Relaxed surfaces of Ti2GeSi3 (C2221)

Miller indices refer to the conventional cell with roughly a = 4.9 Å, b = 8.4 Å, c = 8.6 Å. A slab's termination, or an adsorbate's site, needn't be the most stable one. Unless it was free, the lattice is the bulk crystal's, which may come from another functional.

A (111) slab (12 Ge, 36 Si and 24 Ti atoms), relaxed in r2SCAN with the first 32 atoms held:
72
Lattice="9.6394 0 0 2.3867 9.5477 0 0 0 26.0107" pbc="T T F"
Ge 0.555 0.67 10.829
Ge 5.375 0.67 10.829
Si 4.144 5.44 10.836
Si 8.964 5.44 10.836
Si 4.186 2.949 11.113
Si 9.006 2.949 11.113
Si 2.999 7.651 11.135
Si 7.819 7.651 11.135
Si 3.016 0.069 12.06
Si 7.836 0.069 12.06
Ge 1.786 4.839 12.067
Ge 6.605 4.839 12.067
Ti 1.785 2.29 12.399
Ti 6.605 2.29 12.399
Ti 5.375 7.074 12.378
Ti 10.195 7.074 12.378
Ti 4.181 4.221 13.333
Ti 9.001 4.221 13.333
Ti 2.979 8.999 13.326
Ti 7.799 8.999 13.326
Si 4.161 1.665 13.619
Si 8.981 1.665 13.619
Si 2.974 6.466 13.689
Si 7.794 6.466 13.689
Si 1.757 3.604 14.599
Si 6.577 3.604 14.599
Ge 5.375 8.381 14.592
Ge 10.194 8.381 14.592
Si 1.8 1.112 14.876
Si 6.619 1.112 14.876
Si 5.432 5.814 14.898
Si 10.252 5.814 14.898
Si 6.656 3.683 7.723
Si 5.434 8.457 7.767
Ge 3.993 6.482 8.164
Si 5.337 1.758 8.298
Ge 9.043 6.584 8.328
Si 0.549 1.789 8.44
Ti 4.224 4.04 8.712
Ti 8.948 4.076 8.694
Ti 2.99 8.841 8.701
Ti 7.751 8.811 8.666
Ti 2.994 1.205 9.487
Ti 7.793 1.343 9.509
Ti 6.564 6.02 9.463
Si 1.803 3.498 9.622
Ti 1.765 6.058 9.592
Si 10.211 8.327 9.737
Si 6.502 3.473 10.044
Si 5.313 8.229 10.088
Ge 9.034 3.052 15.653
Si 7.862 7.789 15.729
Ge 4.184 2.974 15.85
Si 2.948 7.742 15.992
Ti 3.001 5.237 16.133
Ti 4.234 0.433 16.189
Ti 9.017 0.511 16.18
Ti 7.793 5.286 16.291
Ti 5.432 7.213 17.038
Ti 1.786 2.355 17.067
Ti 6.603 2.428 17.077
Ti 10.217 7.165 17.093
Si 4.082 9.41 17.234
Si 5.354 4.684 17.292
Si 9.09 9.493 17.274
Si 10.388 4.701 17.546
Si 8.967 2.737 18.01
Ge 7.749 7.567 18.205
Si 4.394 1.92 18.405
Si 3.055 4.035 18.46
Si 5.816 9.325 18.765
Ge 2.241 6.242 18.905
